Relaxed surfaces of Bi2CuO4 (P4/ncc)

Miller indices refer to the conventional cell with roughly a = 8.6 Å, c = 5.9 Å. A slab's termination, or an adsorbate's site, needn't be the most stable one. Unless it was free, the lattice is the bulk crystal's, which may come from another functional.

A (001) slab with OH added as an adsorbate (16 Bi, 8 Cu, 1 H and 33 O atoms, net moment 1 μB), relaxed in r2SCAN with the first 28 atoms held:
58
Lattice="8.5008 0 0 0 8.5008 0 0 0 25.2414" pbc="T T F"
Cu 2.125 2.125 6.007
O 1.495 0.308 6.199
O 3.942 1.495 6.199
O 0.308 2.756 6.199
O 2.756 3.942 6.199
Bi 8.072 0.661 6.927
Bi 4.68 3.589 6.927
Bi 0.661 4.68 6.927
Bi 3.589 8.072 6.927
O 7.169 4.604 7.976
O 4.604 5.582 7.976
Cu 6.376 6.376 8.042
O 8.147 7.169 7.976
O 5.582 8.147 7.976
Cu 2.125 2.125 8.819
O 3.055 0.392 8.874
O 0.392 1.196 8.874
O 3.858 3.055 8.874
O 1.196 3.858 8.874
Bi 5.044 0.629 9.876
Bi 7.707 3.622 9.876
Bi 3.622 5.044 9.876
Bi 0.629 7.707 9.876
O 5.498 4.662 10.814
O 8.089 5.498 10.814
O 4.662 7.253 10.814
O 7.253 8.089 10.814
Cu 6.376 6.376 10.92
Cu 2.14 2.099 11.819
O 1.232 0.402 11.92
O 3.833 1.201 11.891
O 0.418 2.983 11.94
O 2.987 3.829 11.896
Bi 7.863 0.787 12.836
Bi 4.897 3.566 12.85
Bi 0.809 4.859 12.848
Bi 3.513 7.83 12.87
O 4.675 5.512 13.701
O 7.298 4.629 13.831
O 8.119 7.294 13.837
Cu 6.37 6.38 13.855
O 5.463 8.138 13.859
O 3.838 3.005 14.711
O 2.949 0.377 14.822
O 0.341 1.298 14.81
Cu 2.103 2.127 14.767
O 1.264 3.893 14.826
Bi 0.479 7.815 15.749
Bi 4.916 0.54 15.793
Bi 7.755 3.792 15.764
Bi 3.622 4.738 15.972
O 5.701 4.717 16.531
O 8.051 5.746 16.513
O 7.036 8.125 16.539
Cu 6.338 6.427 16.631
O 4.658 7.125 16.631
O 3.25 3.075 17.318
H 3.299 3.31 18.25

A (001) slab (16 Bi, 8 Cu and 32 O atoms), relaxed in HSE06+D4 with the first 28 atoms held:
56
Lattice="8.5008 0 0 0 8.5008 0 0 0 25.2414" pbc="T T F"
Cu 2.125 2.125 6.007
O 1.495 0.308 6.199
O 3.942 1.495 6.199
O 0.308 2.756 6.199
O 2.756 3.942 6.199
Bi 8.072 0.661 6.927
Bi 4.68 3.589 6.927
Bi 0.661 4.68 6.927
Bi 3.589 8.072 6.927
O 7.169 4.604 7.976
O 4.604 5.582 7.976
Cu 6.376 6.376 8.042
O 8.147 7.169 7.976
O 5.582 8.147 7.976
Cu 2.125 2.125 8.819
O 3.055 0.392 8.874
O 0.392 1.196 8.874
O 3.858 3.055 8.874
O 1.196 3.858 8.874
Bi 5.044 0.629 9.876
Bi 7.707 3.622 9.876
Bi 3.622 5.044 9.876
Bi 0.629 7.707 9.876
O 5.498 4.662 10.814
O 8.089 5.498 10.814
O 4.662 7.253 10.814
O 7.253 8.089 10.814
Cu 6.376 6.376 10.92
Cu 2.125 2.125 11.782
O 1.231 0.421 11.888
O 3.829 1.231 11.888
O 0.421 3.019 11.888
O 3.019 3.829 11.888
Bi 7.874 0.795 12.817
Bi 4.877 3.455 12.817
Bi 0.795 4.877 12.817
Bi 3.455 7.874 12.817
O 7.321 4.655 13.796
O 4.655 5.43 13.796
Cu 6.376 6.376 13.841
O 8.096 7.321 13.796
O 5.43 8.096 13.796
O 2.936 0.359 14.701
O 0.359 1.314 14.701
Cu 2.125 2.125 14.656
O 3.891 2.936 14.701
O 1.314 3.891 14.701
Bi 4.915 0.414 15.729
Bi 7.837 3.836 15.729
Bi 3.836 4.915 15.729
Bi 0.414 7.837 15.729
O 5.74 4.562 16.452
O 8.19 5.74 16.452
O 4.562 7.011 16.452
O 7.011 8.19 16.452
Cu 6.376 6.376 16.68

A (001) slab with OH added as an adsorbate (16 Bi, 8 Cu, 1 H and 33 O atoms, net moment 1 μB), relaxed in HSE06+D4 with the first 28 atoms held:
58
Lattice="8.5008 0 0 0 8.5008 0 0 0 25.2414" pbc="T T F"
Cu 2.125 2.125 6.007
O 1.495 0.308 6.199
O 3.942 1.495 6.199
O 0.308 2.756 6.199
O 2.756 3.942 6.199
Bi 8.072 0.661 6.927
Bi 4.68 3.589 6.927
Bi 0.661 4.68 6.927
Bi 3.589 8.072 6.927
O 7.169 4.604 7.976
O 4.604 5.582 7.976
Cu 6.376 6.376 8.042
O 8.147 7.169 7.976
O 5.582 8.147 7.976
Cu 2.125 2.125 8.819
O 3.055 0.392 8.874
O 0.392 1.196 8.874
O 3.858 3.055 8.874
O 1.196 3.858 8.874
Bi 5.044 0.629 9.876
Bi 7.707 3.622 9.876
Bi 3.622 5.044 9.876
Bi 0.629 7.707 9.876
O 5.498 4.662 10.814
O 8.089 5.498 10.814
O 4.662 7.253 10.814
O 7.253 8.089 10.814
Cu 6.376 6.376 10.92
Cu 2.144 2.1 11.781
O 1.213 0.417 11.878
O 3.822 1.18 11.85
O 0.432 3.004 11.899
O 3.008 3.82 11.857
Bi 7.864 0.793 12.785
Bi 4.897 3.573 12.808
Bi 0.811 4.861 12.798
Bi 3.514 7.829 12.819
O 4.688 5.507 13.624
O 7.317 4.648 13.758
Cu 6.371 6.384 13.777
O 8.107 7.317 13.766
O 5.448 8.133 13.793
O 0.349 1.286 14.747
Cu 2.106 2.134 14.731
O 3.831 3.031 14.661
O 2.971 0.387 14.765
O 1.244 3.897 14.763
Bi 4.92 0.537 15.7
Bi 7.754 3.811 15.674
Bi 0.472 7.821 15.659
Bi 3.629 4.762 15.887
O 5.695 4.748 16.432
O 8.038 5.749 16.423
O 7.047 8.117 16.452
Cu 6.343 6.439 16.559
O 4.681 7.144 16.553
O 3.232 3.17 17.279
H 3.269 3.412 18.206

A (001) slab with OH added as an adsorbate (16 Bi, 8 Cu, 1 H and 33 O atoms, net moment 1 μB), relaxed in HSE06+D4 with the first 28 atoms held:
58
Lattice="8.5008 0 0 0 8.5008 0 0 0 25.2414" pbc="T T F"
Cu 2.125 2.125 6.007
O 1.495 0.308 6.199
O 3.942 1.495 6.199
O 0.308 2.756 6.199
O 2.756 3.942 6.199
Bi 8.072 0.661 6.927
Bi 4.68 3.589 6.927
Bi 0.661 4.68 6.927
Bi 3.589 8.072 6.927
O 7.169 4.604 7.976
O 4.604 5.582 7.976
Cu 6.376 6.376 8.042
O 8.147 7.169 7.976
O 5.582 8.147 7.976
Cu 2.125 2.125 8.819
O 3.055 0.392 8.874
O 0.392 1.196 8.874
O 3.858 3.055 8.874
O 1.196 3.858 8.874
Bi 5.044 0.629 9.876
Bi 7.707 3.622 9.876
Bi 3.622 5.044 9.876
Bi 0.629 7.707 9.876
O 5.498 4.662 10.814
O 8.089 5.498 10.814
O 4.662 7.253 10.814
O 7.253 8.089 10.814
Cu 6.376 6.376 10.92
Cu 2.163 2.12 11.783
O 0.463 3.021 11.841
O 1.261 0.414 11.875
O 3.859 1.24 11.919
O 3.047 3.839 11.916
Bi 0.841 4.904 12.72
Bi 7.912 0.8 12.812
Bi 4.917 3.47 12.82
Bi 3.468 7.866 12.871
O 7.389 4.679 13.77
O 4.76 5.433 13.839
Cu 6.45 6.409 13.836
O 8.142 7.381 13.814
O 5.471 8.116 13.817
O 0.45 1.361 14.651
Cu 2.205 2.18 14.672
O 3.972 2.974 14.726
O 1.339 3.913 14.718
O 3.018 0.433 14.772
O 2.135 6.367 14.878
H 1.644 5.529 14.984
Bi 5.024 0.468 15.715
Bi 7.866 3.826 15.664
Bi 0.652 7.892 15.706
Bi 3.881 4.964 15.763
O 8.202 5.79 16.42
O 7.045 8.115 16.449
O 5.913 4.708 16.5
O 4.763 7.013 16.491
Cu 6.493 6.416 16.586
